Relaxed point defects in ScTaN2 (P63/mmc)

Each is one defect in a periodic cell, named by the atoms that it adds and removes. Nearby atoms may have rearranged, and its site needn't be the most stable one. Unless it was free, the lattice is the bulk crystal's, which may come from another functional.

One interstitial N atom (N37Sc18Ta18), relaxed in r2SCAN with the lattice free:
73
Lattice="4.6194 8.0011 0 4.6194 -8.0011 0 0 0 -10.6024" pbc="T T T"
Sc 3.084 -5.329 -10.593
Sc 6.158 -5.329 -10.593
Sc 1.548 -2.669 -10.593
Sc 4.621 -2.668 -10.6
Sc 7.694 -2.669 -10.593
Sc 3.086 -0.007 -10.593
Sc 6.156 -0.007 -10.593
Sc 4.621 2.666 -10.577
N 4.621 -4.445 -9.283
N 3.082 -1.78 -9.283
N 6.16 -1.78 -9.283
N 1.533 0.883 -9.286
N 4.621 0.886 -9.277
N 7.709 0.883 -9.286
N 3.079 3.556 -9.277
N 6.163 3.556 -9.277
N 4.621 6.231 -9.286
Ta 3.082 -3.557 -7.961
Ta 6.16 -3.557 -7.961
Ta 4.621 -0.891 -7.961
Ta 3.077 1.775 -7.957
Ta 6.165 1.775 -7.957
Ta 4.621 4.448 -7.957
Ta 4.621 -6.234 -7.949
Ta 1.533 -0.885 -7.949
Ta 7.709 -0.885 -7.949
N 4.621 -4.435 -6.641
N 3.091 -1.785 -6.641
N 6.151 -1.785 -6.641
N 1.525 0.878 -6.615
N 4.621 0.898 -6.639
N 7.717 0.878 -6.615
N 3.09 3.55 -6.639
N 6.152 3.55 -6.639
N 4.621 6.241 -6.615
Sc 3.085 -5.323 -5.338
Sc 6.157 -5.323 -5.338
Sc 1.554 -2.671 -5.338
Sc 4.621 -2.668 -5.304
Sc 7.688 -2.671 -5.338
Sc 3.09 -0.01 -5.338
Sc 6.152 -0.01 -5.338
Sc 4.621 2.666 -5.314
Sc 0.002 -0.001 -5.103
N 4.621 -5.995 -4.074
N 1.74 -1.005 -4.074
N 7.502 -1.005 -4.074
N 3.088 -3.553 -3.987
N 6.154 -3.553 -3.987
N 4.621 -0.899 -3.987
N 3.098 1.787 -3.998
N 6.144 1.787 -3.998
N 4.621 4.424 -3.998
N 0.002 -0.001 -2.986
Ta 4.621 -4.417 -2.651
Ta 3.107 -1.794 -2.651
Ta 6.135 -1.794 -2.651
Ta 1.64 0.945 -2.664
Ta 7.602 0.945 -2.664
Ta 4.621 6.108 -2.664
Ta 4.621 0.894 -2.644
Ta 3.086 3.552 -2.644
Ta 6.156 3.552 -2.644
N 4.621 -6.147 -1.278
N 3.083 -3.556 -1.307
N 6.159 -3.556 -1.307
N 1.608 -0.929 -1.278
N 4.621 -0.892 -1.307
N 7.634 -0.929 -1.278
N 3.109 1.793 -1.281
N 6.133 1.793 -1.281
N 4.621 4.412 -1.281
Sc 0.002 -0.001 -0.042
